Relaxed point defects in GeHg2Se4 (I-4)

Each is one defect in a periodic cell, named by the atoms that it adds and removes. Nearby atoms may have rearranged, and its site needn't be the most stable one. Unless it was free, the lattice is the bulk crystal's, which may come from another functional.

Se in place of one Ge atom (Ge7Hg16Se33, charge +2), relaxed in r2SCAN:
56
Lattice="-11.5189 0 0 0 -11.5189 0 -5.7594 -5.7594 11.4787" pbc="T T T"
Se -11.527 -11.477 0.022
Ge -5.756 -11.515 0.019
Ge -11.518 -5.759 0.033
Ge -5.766 -5.753 0.035
Hg -8.593 -2.934 0.01
Se -4.249 -10.403 1.501
Se -7.253 -6.861 1.531
Se -1.503 -6.895 1.486
Se -4.259 -4.673 1.543
Se -10.023 -4.646 1.525
Se -7.264 -1.112 1.487
Se -1.503 -1.099 1.532
Se -9.997 -10.433 1.577
Hg -5.787 -2.889 2.829
Hg -5.74 -8.623 2.855
Hg -11.481 -2.923 2.944
Hg -11.571 -8.564 2.96
Se -3.969 -12.951 4.221
Se -7.541 -10.115 4.24
Se -13.293 -4.37 4.25
Se -9.741 -12.91 4.274
Se -13.299 -10.116 4.281
Se -9.731 -7.161 4.263
Se -3.977 -7.165 4.266
Se -7.546 -4.345 4.258
Hg -11.524 -11.521 5.718
Hg -5.73 -11.543 5.675
Hg -11.528 -5.786 5.709
Hg -5.777 -5.769 5.658
Ge -14.379 -14.403 5.757
Ge -8.64 -14.406 5.772
Ge -8.636 -8.653 5.772
Ge -14.409 -8.643 5.778
Se -10.145 -9.744 7.245
Se -7.113 -7.546 7.246
Se -10.175 -3.968 7.241
Se -4.397 -3.982 7.209
Se -12.88 -13.313 7.255
Se -7.134 -13.318 7.286
Se -4.397 -9.75 7.256
Se -12.875 -7.576 7.278
Hg -8.698 -5.791 8.439
Hg -14.313 -5.688 8.42
Hg -14.386 -11.527 8.538
Hg -8.642 -11.501 8.562
Se -6.885 -15.746 9.909
Se -12.652 -15.81 10.007
Se -16.159 -12.977 10.008
Se -10.435 -12.962 9.974
Se -12.63 -10.047 9.983
Se -6.87 -10.043 10.007
Se -16.179 -7.183 9.998
Se -10.388 -7.206 9.995
Hg -14.347 -14.321 11.412
Hg -8.717 -8.731 11.399
Hg -8.725 -14.36 11.453

Se in place of one Ge atom (Ge7Hg16Se33, charge +1, atomic moments summing to 0.7 μB), loosely relaxed in r2SCAN:
56
Lattice="-11.5189 0 0 0 -11.5189 0 -5.7594 -5.7594 11.4787" pbc="T T T"
Ge -5.764 -11.514 0.01
Ge -11.521 -5.753 0.037
Ge -5.754 -5.762 0.032
Se -11.514 -0.019 0.023
Se -4.254 -10.41 1.497
Se -7.258 -6.864 1.51
Se -1.512 -6.885 1.488
Se -4.262 -4.675 1.543
Se -10.016 -4.635 1.518
Se -7.279 -1.115 1.466
Se -9.957 -10.368 1.631
Se -1.626 -1.144 1.643
Hg -5.747 -8.624 2.834
Hg -5.785 -2.876 2.81
Hg -11.541 -8.58 2.899
Hg -11.53 -2.902 2.872
Se -3.976 -12.941 4.219
Se -9.76 -12.931 4.258
Se -13.294 -10.096 4.276
Se -7.525 -10.1 4.253
Se -9.735 -7.15 4.268
Se -3.99 -7.172 4.268
Se -13.29 -4.378 4.27
Se -7.536 -4.334 4.257
Hg -11.524 -11.522 5.7
Hg -5.735 -11.525 5.685
Hg -11.523 -5.776 5.716
Hg -5.777 -5.764 5.677
Ge -14.38 -14.399 5.753
Ge -8.642 -14.395 5.768
Ge -14.398 -8.632 5.784
Ge -8.634 -8.638 5.77
Se -10.138 -9.752 7.233
Se -10.16 -3.972 7.24
Se -4.389 -3.978 7.212
Se -12.887 -13.298 7.251
Se -7.127 -13.303 7.261
Se -4.39 -9.745 7.259
Se -12.864 -7.563 7.273
Se -7.12 -7.537 7.253
Hg -8.674 -5.769 8.503
Hg -14.338 -5.71 8.471
Hg -14.394 -11.524 8.565
Hg -8.629 -11.506 8.565
Se -6.869 -15.775 9.911
Se -16.136 -7.257 9.869
Se -12.651 -15.799 9.998
Se -16.164 -12.979 10.017
Se -10.412 -12.973 9.981
Se -12.624 -10.064 9.986
Se -6.887 -10.039 10.021
Se -10.386 -7.214 10
Hg -8.667 -14.396 11.426
Hg -14.401 -8.667 11.417
Hg -14.394 -14.381 11.458
Hg -8.675 -8.672 11.472

Hg in place of one Se atom (Ge8Hg17Se31, charge +2), relaxed in r2SCAN:
56
Lattice="-11.5189 0 0 0 -11.5189 0 -5.7594 -5.7594 11.4787" pbc="T T T"
Ge -11.497 -5.751 0.041
Ge -5.692 -5.715 0.036
Hg -8.577 -2.957 0.029
Ge -5.759 -11.507 0.06
Se -1.514 -6.906 1.435
Se -4.224 -10.436 1.526
Se -7.185 -6.829 1.541
Se -7.289 -1.09 1.522
Se -1.459 -1.129 1.539
Hg -9.754 -10.518 1.64
Se -9.988 -4.694 1.552
Se -4.256 -4.594 1.564
Hg -5.685 -8.647 2.824
Hg -11.529 -2.966 2.863
Hg -5.774 -2.86 2.951
Hg -11.695 -8.324 3.212
Se -7.567 -10.078 4.181
Se -9.802 -12.956 4.264
Se -3.981 -12.893 4.261
Se -13.286 -10.114 4.25
Se -3.996 -7.153 4.269
Se -9.688 -7.088 4.258
Se -13.334 -4.36 4.274
Se -7.544 -4.338 4.285
Hg -11.528 -11.545 5.739
Hg -5.806 -11.527 5.677
Hg -5.771 -5.764 5.727
Hg -11.543 -5.703 5.735
Ge -14.415 -14.383 5.78
Ge -8.638 -14.375 5.783
Ge -14.41 -8.626 5.771
Ge -8.646 -8.646 5.754
Se -10.16 -9.737 7.217
Se -4.4 -9.747 7.221
Se -7.123 -7.571 7.25
Se -12.897 -13.303 7.272
Se -7.137 -13.262 7.258
Se -12.87 -7.554 7.25
Se -10.148 -3.964 7.268
Se -4.422 -3.961 7.252
Hg -14.43 -5.768 8.438
Hg -14.39 -11.484 8.537
Hg -8.704 -5.825 8.487
Hg -8.637 -11.473 8.573
Se -12.678 -15.867 9.991
Se -6.85 -15.89 9.985
Se -16.174 -12.991 9.992
Se -10.377 -12.964 10.01
Se -12.611 -10.057 9.99
Se -6.861 -10.037 10.012
Se -16.083 -7.296 10.002
Se -10.42 -7.221 10.036
Hg -14.127 -14.067 11.196
Hg -8.639 -14.469 11.38
Hg -8.658 -8.67 11.444
Ge -5.825 -5.92 11.406

Hg in place of one Ge atom (Ge7Hg17Se32, charge -2), relaxed in r2SCAN:
56
Lattice="-11.5189 0 0 0 -11.5189 0 -5.7594 -5.7594 11.4787" pbc="T T T"
Hg -8.677 -8.712 0.03
Ge -5.754 -5.751 0.036
Hg -2.849 -2.813 0.048
Hg -11.513 -11.499 0.051
Ge -11.519 -5.759 0.052
Se -4.268 -10.404 1.498
Se -1.511 -6.881 1.505
Se -7.268 -6.846 1.488
Se -10.003 -4.657 1.533
Se -4.244 -4.676 1.518
Se -7.258 -1.131 1.462
Se -9.791 -10.347 1.72
Se -1.709 -1.166 1.701
Hg -11.423 -8.622 2.716
Hg -11.588 -2.866 2.713
Hg -5.778 -8.625 2.796
Hg -5.743 -2.873 2.794
Se -9.77 -12.956 4.226
Se -13.259 -10.067 4.208
Se -4.038 -12.944 4.302
Se -7.502 -10.078 4.292
Se -4.018 -7.19 4.273
Se -9.726 -7.128 4.297
Se -13.314 -4.361 4.286
Se -7.501 -4.318 4.281
Hg -11.535 -11.526 5.637
Hg -5.796 -11.531 5.718
Hg -11.544 -5.766 5.692
Hg -5.768 -5.768 5.747
Ge -14.411 -14.415 5.78
Ge -8.664 -14.385 5.765
Ge -14.371 -8.655 5.75
Ge -8.627 -8.61 5.783
Se -12.895 -13.281 7.241
Se -7.151 -13.279 7.249
Se -10.137 -9.771 7.215
Se -4.357 -9.783 7.202
Se -12.863 -7.56 7.221
Se -10.176 -3.986 7.205
Se -7.148 -7.525 7.298
Se -4.359 -4.012 7.27
Hg -14.38 -11.503 8.587
Hg -8.65 -11.515 8.588
Hg -14.414 -5.833 8.656
Hg -8.624 -5.681 8.652
Se -6.938 -15.622 9.812
Se -16.114 -7.397 9.809
Se -12.633 -15.804 9.976
Se -16.137 -12.963 10.025
Se -10.429 -12.968 10.008
Se -12.607 -10.055 10.003
Se -6.901 -10.063 10.029
Se -10.401 -7.23 9.983
Hg -14.457 -8.633 11.343
Hg -8.622 -14.437 11.354
Ge -11.518 -5.76 11.475

Hg in place of one Ge atom (Ge7Hg17Se32, charge -1, atomic moments summing to 0.7 μB), relaxed in r2SCAN:
56
Lattice="-11.5189 0 0 0 -11.5189 0 -5.7594 -5.7594 11.4787" pbc="T T T"
Ge -5.756 -5.746 0.013
Ge -5.752 -0.003 0.005
Hg -0.042 -11.47 0.079
Hg -8.668 -8.71 0.069
Ge -11.512 -5.762 0.053
Hg -2.834 -2.821 0.072
Se -4.266 -10.39 1.497
Se -1.504 -6.899 1.496
Se -7.259 -6.839 1.488
Se -4.248 -4.676 1.514
Se -10.002 -4.645 1.531
Se -7.248 -1.147 1.462
Se -9.786 -10.39 1.747
Se -1.711 -1.14 1.741
Hg -11.428 -8.637 2.73
Hg -11.573 -2.859 2.723
Hg -5.764 -8.61 2.81
Hg -5.757 -2.896 2.812
Se -9.759 -12.955 4.242
Se -13.27 -10.078 4.215
Se -4.054 -12.95 4.307
Se -7.502 -10.08 4.281
Se -4.007 -7.175 4.268
Se -9.731 -7.127 4.269
Se -13.315 -4.354 4.27
Se -7.513 -4.337 4.288
Hg -11.539 -11.533 5.638
Hg -5.796 -11.53 5.732
Ge -14.372 -8.649 5.748
Hg -11.54 -5.759 5.673
Hg -5.762 -5.769 5.748
Ge -14.409 -14.416 5.779
Ge -8.66 -14.392 5.772
Ge -8.646 -8.612 5.769
Se -12.895 -13.288 7.242
Se -10.148 -9.765 7.21
Se -4.362 -9.756 7.222
Se -12.843 -7.562 7.213
Se -10.192 -3.978 7.206
Se -7.148 -13.284 7.268
Se -7.148 -7.536 7.279
Se -4.364 -4.012 7.269
Hg -14.386 -11.513 8.571
Hg -8.649 -11.494 8.575
Hg -14.375 -5.828 8.579
Hg -8.661 -5.71 8.578
Se -6.958 -15.656 9.79
Se -16.103 -7.33 9.836
Se -12.65 -15.814 9.991
Se -16.13 -12.985 10.042
Se -10.426 -12.965 9.988
Se -12.617 -10.049 9.984
Se -6.887 -10.046 10.036
Se -10.376 -7.232 10.004
Hg -8.632 -14.436 11.347
Hg -14.443 -8.632 11.347

Ge in place of one Se atom (Ge9Hg16Se31, charge -2), loosely relaxed in r2SCAN:
56
Lattice="-11.5189 0 0 0 -11.5189 0 -5.7594 -5.7594 11.4787" pbc="T T T"
Ge -11.528 -5.779 0.024
Ge -5.735 -5.736 0.045
Ge -11.365 -11.481 0.146
Hg -8.8 -8.941 0.222
Se -7.274 -1.118 1.415
Se -4.276 -10.403 1.487
Se -7.267 -6.804 1.463
Se -1.5 -6.846 1.53
Se -4.197 -4.651 1.513
Se -10.03 -4.627 1.5
Se -1.543 -1.121 1.458
Ge -9.716 -10.699 1.852
Hg -11.364 -8.839 2.478
Hg -5.773 -8.565 2.739
Hg -5.751 -2.872 2.765
Hg -11.56 -2.831 2.786
Se -9.772 -12.881 4.234
Se -7.542 -4.291 4.241
Se -4.018 -12.923 4.254
Se -13.357 -10.012 4.266
Se -7.487 -10.04 4.284
Se -4.036 -7.161 4.291
Se -9.78 -7.136 4.296
Se -13.266 -4.322 4.291
Hg -11.602 -11.451 5.607
Hg -5.763 -11.519 5.729
Hg -11.529 -5.79 5.745
Hg -5.82 -5.739 5.688
Ge -14.407 -14.377 5.768
Ge -8.665 -14.366 5.772
Ge -8.648 -8.572 5.766
Ge -2.932 -8.639 5.806
Se -12.896 -13.252 7.235
Se -10.138 -9.753 7.21
Se -4.378 -3.992 7.225
Se -7.128 -13.296 7.269
Se -4.425 -9.752 7.296
Se -12.945 -7.528 7.285
Se -7.136 -7.514 7.28
Se -10.143 -3.974 7.258
Hg -8.642 -11.503 8.55
Hg -14.432 -11.536 8.616
Hg -8.626 -5.716 8.625
Hg -14.402 -5.725 8.679
Se -12.564 -15.765 9.914
Se -16.223 -7.231 9.932
Se -6.852 -15.849 10.033
Se -16.134 -13.004 10.048
Se -10.38 -12.964 10.019
Se -12.614 -10.053 9.985
Se -6.872 -10.063 9.987
Se -10.403 -7.242 9.98
Hg -14.47 -8.653 11.321
Ge -11.518 -17.246 11.43
Hg -8.568 -14.389 11.432
Hg -8.621 -8.632 11.427

Ge in place of one Se atom (Ge9Hg16Se31, charge -1, atomic moments summing to 0.6 μB), loosely relaxed in r2SCAN:
56
Lattice="-11.5189 0 0 0 -11.5189 0 -5.7594 -5.7594 11.4787" pbc="T T T"
Ge -5.75 -5.754 0.046
Ge -0.025 -5.74 0.004
Ge -11.345 -11.548 0.107
Hg -8.99 -8.823 0.315
Se -7.338 -1.107 1.426
Se -1.536 -1.119 1.446
Se -4.291 -10.409 1.503
Se -1.467 -6.879 1.509
Se -7.275 -6.812 1.494
Se -10.039 -4.623 1.495
Se -4.239 -4.625 1.509
Ge -9.705 -10.825 1.918
Hg -11.215 -8.678 2.532
Hg -5.763 -8.567 2.754
Hg -5.769 -2.854 2.838
Hg -11.58 -2.843 2.787
Se -3.989 -12.901 4.237
Se -13.225 -9.981 4.17
Se -9.78 -12.916 4.255
Se -7.478 -10.061 4.285
Se -9.711 -7.114 4.302
Se -4.013 -7.144 4.256
Se -13.275 -4.341 4.268
Se -7.535 -4.298 4.263
Hg -11.591 -11.47 5.633
Ge -14.396 -14.381 5.747
Hg -5.761 -11.546 5.729
Ge -14.378 -8.619 5.726
Hg -11.523 -5.775 5.715
Hg -5.799 -5.761 5.699
Ge -8.66 -14.381 5.798
Ge -8.63 -8.607 5.78
Se -12.881 -13.267 7.22
Se -4.342 -9.759 7.207
Se -10.148 -9.749 7.217
Se -4.376 -3.978 7.212
Se -7.133 -13.292 7.285
Se -12.906 -7.519 7.257
Se -7.123 -7.536 7.285
Se -10.135 -4.011 7.27
Hg -14.399 -11.535 8.592
Hg -8.674 -11.517 8.563
Hg -14.409 -5.747 8.614
Hg -8.597 -5.731 8.642
Se -16.21 -7.28 9.896
Se -6.816 -15.857 10.041
Se -16.152 -12.97 10.023
Se -10.391 -12.994 10.032
Se -12.601 -10.063 9.977
Se -6.914 -10.041 9.977
Se -10.469 -7.175 9.982
Se -12.766 -15.714 10.063
Hg -14.467 -8.691 11.299
Hg -8.573 -14.423 11.421
Hg -8.681 -8.608 11.415
Ge -11.576 -17.203 11.466

Ge in place of one Hg atom (Ge9Hg15Se32, charge +2), relaxed in r2SCAN:
56
Lattice="-11.5189 0 0 0 -11.5189 0 -5.7594 -5.7594 11.4787" pbc="T T T"
Ge -5.783 -11.532 0.055
Ge -0.09 -11.493 0.058
Ge -11.422 -5.781 0.067
Ge -5.747 -5.744 0.064
Se -7.258 -6.848 1.543
Se -4.231 -4.665 1.549
Se -7.306 -1.104 1.513
Se -1.54 -1.109 1.53
Se -4.274 -10.46 1.57
Se -10.151 -10.221 1.632
Se -1.331 -7.082 1.62
Se -9.971 -4.659 1.557
Hg -5.758 -8.634 2.822
Hg -11.517 -2.872 2.814
Hg -5.765 -2.864 2.842
Ge -11.501 -8.642 2.883
Se -13.094 -9.983 4.134
Se -9.723 -12.955 4.214
Se -3.987 -12.881 4.234
Se -7.539 -10.129 4.218
Se -9.936 -7.292 4.154
Se -3.986 -7.133 4.204
Se -7.541 -4.381 4.234
Se -13.324 -4.316 4.201
Ge -2.888 -14.368 5.732
Hg -11.419 -11.613 5.737
Hg -5.805 -11.559 5.675
Ge -8.656 -8.724 5.74
Ge -14.37 -8.544 5.72
Hg -11.653 -5.674 5.737
Hg -5.745 -5.742 5.669
Ge -8.631 -2.906 5.739
Se -4.319 -9.758 7.123
Se -12.895 -13.274 7.225
Se -7.131 -13.329 7.246
Se -10.156 -9.772 7.248
Se -7.184 -7.528 7.171
Se -10.147 -4.018 7.202
Se -4.38 -3.972 7.212
Se -12.876 -7.521 7.261
Hg -8.618 -11.552 8.557
Hg -14.372 -11.475 8.567
Hg -8.663 -5.777 8.57
Hg -14.432 -5.737 8.562
Se -12.653 -15.828 10.016
Se -6.894 -15.787 9.991
Se -16.149 -12.986 9.983
Se -10.397 -12.97 10.036
Se -12.616 -10.049 10.01
Se -10.427 -7.218 10.007
Se -6.902 -10.125 10.098
Se -16.166 -7.165 10.083
Hg -8.768 -14.542 11.394
Hg -14.299 -14.278 11.372
Hg -14.39 -8.659 11.445
Hg -8.681 -8.635 11.455
